Relaxed structures from a DFT study of W(N(CH3)2)2 adsorbed on Si-terminated tetragonal WSi2(112)

They can include metastable forms and reference structures, such as a clean host or a free molecule. Learned potentials proposed many of the starting structures, and made any amorphous part.

A slab (C4H12N2Si60W25), relaxed in rev-vdW-DF2 with the first 48 atoms held:
103
Lattice="12.8777 0 0 -3.2607 9.6582 0 0 0 25" pbc="T T F"
Si 3.079 3.092 6
Si 9.518 3.092 6
Si -0.154 6.311 6
Si 6.285 6.311 6
Si 3.051 9.531 6
Si 9.49 9.531 6
Si 5.51 2.3 6.67
Si 11.949 2.3 6.67
Si 2.276 5.519 6.67
Si 8.715 5.519 6.67
Si -0.957 8.739 6.67
Si 5.482 8.739 6.67
W 1.479 1.485 7.322
W 7.918 1.485 7.322
W 4.685 4.705 7.322
W 11.124 4.705 7.322
W 1.451 7.924 7.322
W 7.89 7.924 7.322
Si 3.887 0.671 7.973
Si 10.326 0.671 7.973
Si 0.654 3.89 7.973
Si 7.093 3.89 7.973
Si 3.86 7.109 7.973
Si 10.299 7.109 7.973
Si 3.085 3.098 8.643
Si 9.524 3.098 8.643
Si -0.148 6.317 8.643
Si 6.29 6.317 8.643
Si 3.057 9.537 8.643
Si 9.496 9.537 8.643
W 5.493 2.283 9.294
W 11.932 2.283 9.294
W 2.26 5.503 9.294
W 8.699 5.503 9.294
W -0.973 8.722 9.294
W 5.465 8.722 9.294
Si 1.462 1.468 9.946
Si 7.901 1.468 9.946
Si 4.668 4.688 9.946
Si 11.107 4.688 9.946
Si 1.435 7.907 9.946
Si 7.874 7.907 9.946
Si 3.893 0.676 10.616
Si 10.332 0.676 10.616
Si 0.66 3.896 10.616
Si 7.099 3.896 10.616
Si 3.866 7.115 10.616
Si 10.304 7.115 10.616
W 3.086 3.086 11.291
W 9.512 3.085 11.316
W -0.161 6.308 11.273
W 6.284 6.326 11.297
W 3.05 9.527 11.258
W 9.492 9.521 11.268
Si 5.507 2.295 11.878
Si 11.949 2.285 11.893
Si 2.262 5.512 11.88
Si 8.707 5.515 11.886
Si -0.964 8.739 11.883
Si 5.468 8.734 11.852
Si 7.903 1.463 12.568
Si 4.674 4.672 12.735
Si 11.117 4.687 12.729
Si 1.437 7.883 12.748
Si 7.886 7.906 12.74
Si 1.46 1.448 12.804
W 3.95 0.696 13.202
W 10.317 0.683 13.199
W 0.673 3.917 13.184
W 7.117 3.921 13.176
W 3.888 7.13 13.171
W 10.323 7.142 13.191
Si 3.077 3.055 13.903
Si 6.276 6.24 13.917
Si -0.147 6.261 13.889
Si 3.083 9.484 13.888
Si 9.478 9.511 13.887
Si 9.479 3.04 14.001
Si 5.692 2.22 14.384
Si 12.039 2.304 14.4
Si 2.494 5.434 14.386
Si 8.871 5.486 14.386
Si -0.723 8.639 14.393
Si 5.683 8.574 14.403
W 7.961 1.42 15.194
N 5.391 9.146 16.145
H 10.671 0.115 16.363
H 3.449 8.305 16.353
N 7.668 2.317 16.928
C 6.631 9.264 16.948
H 9.78 2.581 16.996
C 4.352 8.474 16.955
H 6.997 8.26 17.227
H 5.593 2.193 17.273
H 4.723 7.495 17.306
H 6.285 3.839 17.41
H 8.827 4.024 17.42
C 8.867 2.92 17.511
C 6.467 2.763 17.611
H 4.101 9.102 17.825
H 9.687 0.177 17.866
H 8.958 2.661 18.583
H 6.569 2.637 18.705

A slab (C4H12N2Si60W25), relaxed in rev-vdW-DF2 with the first 48 atoms held:
103
Lattice="12.8777 0 0 -3.2607 9.6582 0 0 0 25" pbc="T T F"
Si 3.079 3.092 6
Si 9.518 3.092 6
Si -0.154 6.311 6
Si 6.285 6.311 6
Si 3.051 9.531 6
Si 9.49 9.531 6
Si 5.51 2.3 6.67
Si 11.949 2.3 6.67
Si 2.276 5.519 6.67
Si 8.715 5.519 6.67
Si -0.957 8.739 6.67
Si 5.482 8.739 6.67
W 1.479 1.485 7.322
W 7.918 1.485 7.322
W 4.685 4.705 7.322
W 11.124 4.705 7.322
W 1.451 7.924 7.322
W 7.89 7.924 7.322
Si 3.887 0.671 7.973
Si 10.326 0.671 7.973
Si 0.654 3.89 7.973
Si 7.093 3.89 7.973
Si 3.86 7.109 7.973
Si 10.299 7.109 7.973
Si 3.085 3.098 8.643
Si 9.524 3.098 8.643
Si -0.148 6.317 8.643
Si 6.29 6.317 8.643
Si 3.057 9.537 8.643
Si 9.496 9.537 8.643
W 5.493 2.283 9.294
W 11.932 2.283 9.294
W 2.26 5.503 9.294
W 8.699 5.503 9.294
W -0.973 8.722 9.294
W 5.465 8.722 9.294
Si 1.462 1.468 9.946
Si 7.901 1.468 9.946
Si 4.668 4.688 9.946
Si 11.107 4.688 9.946
Si 1.435 7.907 9.946
Si 7.874 7.907 9.946
Si 3.893 0.676 10.616
Si 10.332 0.676 10.616
Si 0.66 3.896 10.616
Si 7.099 3.896 10.616
Si 3.866 7.115 10.616
Si 10.304 7.115 10.616
W 3.084 3.096 11.29
W 9.513 3.086 11.311
W -0.161 6.31 11.271
W 6.28 6.324 11.274
W 3.047 9.525 11.252
W 9.5 9.521 11.259
Si 5.501 2.298 11.873
Si 11.949 2.279 11.883
Si 2.266 5.521 11.877
Si 8.691 5.526 11.884
Si -0.965 8.742 11.877
Si 5.491 8.726 11.869
Si 7.91 1.47 12.565
Si 11.111 4.688 12.722
Si 1.451 1.451 12.799
Si 4.668 4.674 12.774
Si 1.429 7.893 12.751
Si 7.863 7.896 12.816
W 3.911 0.705 13.188
W 10.372 0.677 13.182
W 0.666 3.925 13.179
W 7.1 3.92 13.187
W 3.885 7.131 13.184
W 10.327 7.136 13.182
Si 3.05 9.518 13.839
Si 3.054 3.052 13.909
Si -0.154 6.274 13.887
Si 6.269 6.276 13.893
Si 9.488 9.508 13.874
Si 9.457 3.01 14.021
Si 12.011 2.336 14.37
Si 2.443 5.471 14.376
Si 8.886 5.457 14.362
Si -0.767 8.67 14.38
Si 5.611 2.279 14.471
Si 5.493 8.803 14.461
W 7.863 1.399 15.037
N 6.023 2.095 16.275
N 5.305 9.215 16.265
H 10.533 0.33 16.416
H 6.776 4.07 16.419
H 5.014 0.243 16.5
H 3.463 8.186 16.487
C 6.234 3.34 17.036
C 6.548 9.435 17.028
C 5.214 1.158 17.072
C 4.377 8.393 17.059
H 4.242 1.617 17.333
H 5.265 3.781 17.338
H 4.847 7.425 17.314
H 7 8.47 17.325
H 9.591 0.357 17.941
H 6.821 3.127 17.946
H 5.742 0.899 18.005
H 4.114 8.912 17.996

A slab (C4H12N2Si60W25), relaxed in rev-vdW-DF2 with the first 48 atoms held:
103
Lattice="12.8777 0 0 -3.2607 9.6582 0 0 0 25" pbc="T T F"
Si 3.079 3.092 6
Si 9.518 3.092 6
Si -0.154 6.311 6
Si 6.285 6.311 6
Si 3.051 9.531 6
Si 9.49 9.531 6
Si 5.51 2.3 6.67
Si 11.949 2.3 6.67
Si 2.276 5.519 6.67
Si 8.715 5.519 6.67
Si -0.957 8.739 6.67
Si 5.482 8.739 6.67
W 1.479 1.485 7.322
W 7.918 1.485 7.322
W 4.685 4.705 7.322
W 11.124 4.705 7.322
W 1.451 7.924 7.322
W 7.89 7.924 7.322
Si 3.887 0.671 7.973
Si 10.326 0.671 7.973
Si 0.654 3.89 7.973
Si 7.093 3.89 7.973
Si 3.86 7.109 7.973
Si 10.299 7.109 7.973
Si 3.085 3.098 8.643
Si 9.524 3.098 8.643
Si -0.148 6.317 8.643
Si 6.29 6.317 8.643
Si 3.057 9.537 8.643
Si 9.496 9.537 8.643
W 5.493 2.283 9.294
W 11.932 2.283 9.294
W 2.26 5.503 9.294
W 8.699 5.503 9.294
W -0.973 8.722 9.294
W 5.465 8.722 9.294
Si 1.462 1.468 9.946
Si 7.901 1.468 9.946
Si 4.668 4.688 9.946
Si 11.107 4.688 9.946
Si 1.435 7.907 9.946
Si 7.874 7.907 9.946
Si 3.893 0.676 10.616
Si 10.332 0.676 10.616
Si 0.66 3.896 10.616
Si 7.099 3.896 10.616
Si 3.866 7.115 10.616
Si 10.304 7.115 10.616
W 3.08 3.106 11.304
W 9.509 3.085 11.313
W -0.16 6.309 11.275
W 6.277 6.315 11.286
W 3.049 9.527 11.256
W 9.496 9.525 11.267
Si 5.502 2.286 11.851
Si 11.942 2.292 11.886
Si 2.268 5.519 11.889
Si 8.7 5.52 11.896
Si -0.967 8.73 11.878
Si 5.488 8.731 11.88
Si 7.897 1.468 12.564
Si 11.107 4.691 12.736
Si 1.413 7.912 12.738
Si 1.442 1.461 12.761
Si 4.664 4.712 12.757
Si 7.866 7.905 12.78
W 3.908 0.696 13.169
W 10.365 0.694 13.176
W 0.671 3.926 13.193
W 7.107 3.871 13.2
W 10.325 7.14 13.185
W 3.889 7.164 13.204
Si 3.006 3.091 13.918
Si -0.2 6.318 13.889
Si 6.296 6.288 13.898
Si 9.465 9.526 13.883
Si 3.014 9.559 13.881
Si 9.484 3.043 13.992
Si 12.002 2.353 14.4
Si 5.34 2.491 14.4
Si 8.813 5.526 14.408
Si 2.182 5.763 14.403
Si -0.972 8.877 14.394
Si 5.421 8.901 14.387
W 7.855 1.528 15.183
N 5.92 2.198 16.138
H 5.092 0.251 16.345
H 6.535 4.221 16.359
C 5.257 1.153 16.948
N 8.758 1.248 16.916
C 6.036 3.436 16.945
H 9.025 3.36 16.963
H 5.032 3.793 17.235
H 4.277 1.517 17.302
H 5.369 8.834 17.279
H 10.473 2.407 17.375
H 7.018 9.522 17.398
C 9.371 2.45 17.48
C 9.206 0.05 17.606
H 5.89 0.904 17.816
H 6.617 3.231 17.858
H 9.125 2.551 18.554
H 9.088 0.163 18.7

A slab (C4H12N2Si60W25), relaxed in rev-vdW-DF2 with the first 48 atoms held:
103
Lattice="12.8777 0 0 -3.2607 9.6582 0 0 0 25" pbc="T T F"
Si 3.079 3.092 6
Si 9.518 3.092 6
Si -0.154 6.311 6
Si 6.285 6.311 6
Si 3.051 9.531 6
Si 9.49 9.531 6
Si 5.51 2.3 6.67
Si 11.949 2.3 6.67
Si 2.276 5.519 6.67
Si 8.715 5.519 6.67
Si -0.957 8.739 6.67
Si 5.482 8.739 6.67
W 1.479 1.485 7.322
W 7.918 1.485 7.322
W 4.685 4.705 7.322
W 11.124 4.705 7.322
W 1.451 7.924 7.322
W 7.89 7.924 7.322
Si 3.887 0.671 7.973
Si 10.326 0.671 7.973
Si 0.654 3.89 7.973
Si 7.093 3.89 7.973
Si 3.86 7.109 7.973
Si 10.299 7.109 7.973
Si 3.085 3.098 8.643
Si 9.524 3.098 8.643
Si -0.148 6.317 8.643
Si 6.29 6.317 8.643
Si 3.057 9.537 8.643
Si 9.496 9.537 8.643
W 5.493 2.283 9.294
W 11.932 2.283 9.294
W 2.26 5.503 9.294
W 8.699 5.503 9.294
W -0.973 8.722 9.294
W 5.465 8.722 9.294
Si 1.462 1.468 9.946
Si 7.901 1.468 9.946
Si 4.668 4.688 9.946
Si 11.107 4.688 9.946
Si 1.435 7.907 9.946
Si 7.874 7.907 9.946
Si 3.893 0.676 10.616
Si 10.332 0.676 10.616
Si 0.66 3.896 10.616
Si 7.099 3.896 10.616
Si 3.866 7.115 10.616
Si 10.304 7.115 10.616
W 3.071 3.095 11.286
W 9.512 3.09 11.275
W -0.157 6.307 11.256
W 6.29 6.305 11.267
W 3.043 9.524 11.313
W 9.492 9.545 11.304
Si 5.495 2.3 11.896
Si 11.94 2.299 11.889
Si 2.282 5.511 11.88
Si 8.704 5.511 11.878
Si -0.965 8.725 11.852
Si 5.475 8.731 11.886
Si 1.431 7.907 12.564
Si 7.901 1.471 12.737
Si 11.085 4.692 12.738
Si 1.459 1.492 12.756
Si 4.661 4.685 12.78
Si 7.854 7.899 12.762
W 3.901 0.65 13.201
W 10.344 0.706 13.193
W 0.683 3.944 13.204
W 7.119 3.921 13.185
W 3.899 7.132 13.176
W 10.32 7.134 13.169
Si 3.091 3.068 13.898
Si 9.474 3.097 13.889
Si -0.191 6.339 13.88
Si 6.261 6.306 13.883
Si 9.419 9.53 13.918
Si 3.019 9.481 13.994
Si 5.609 2.304 14.408
Si 11.857 2.539 14.403
Si 2.216 5.679 14.386
Si 8.705 5.652 14.395
Si 5.539 8.787 14.401
Si -1.124 8.927 14.402
W 1.391 7.963 15.184
N -0.544 8.63 16.14
H -1.369 6.68 16.342
H 3.328 0.995 16.366
C 2.829 0.208 16.95
C -1.204 7.581 16.948
N 2.292 7.676 16.917
H 5.814 0.131 16.976
H 1.824 0.562 17.239
H 2.169 5.602 17.268
H -2.184 7.942 17.306
H 3.815 6.295 17.4
H 4.003 8.838 17.387
C 2.9 8.877 17.489
C 2.74 6.477 17.603
H -0.569 7.33 17.813
H 3.41 0.002 17.863
H 2.652 8.971 18.563
H 2.617 6.583 18.697
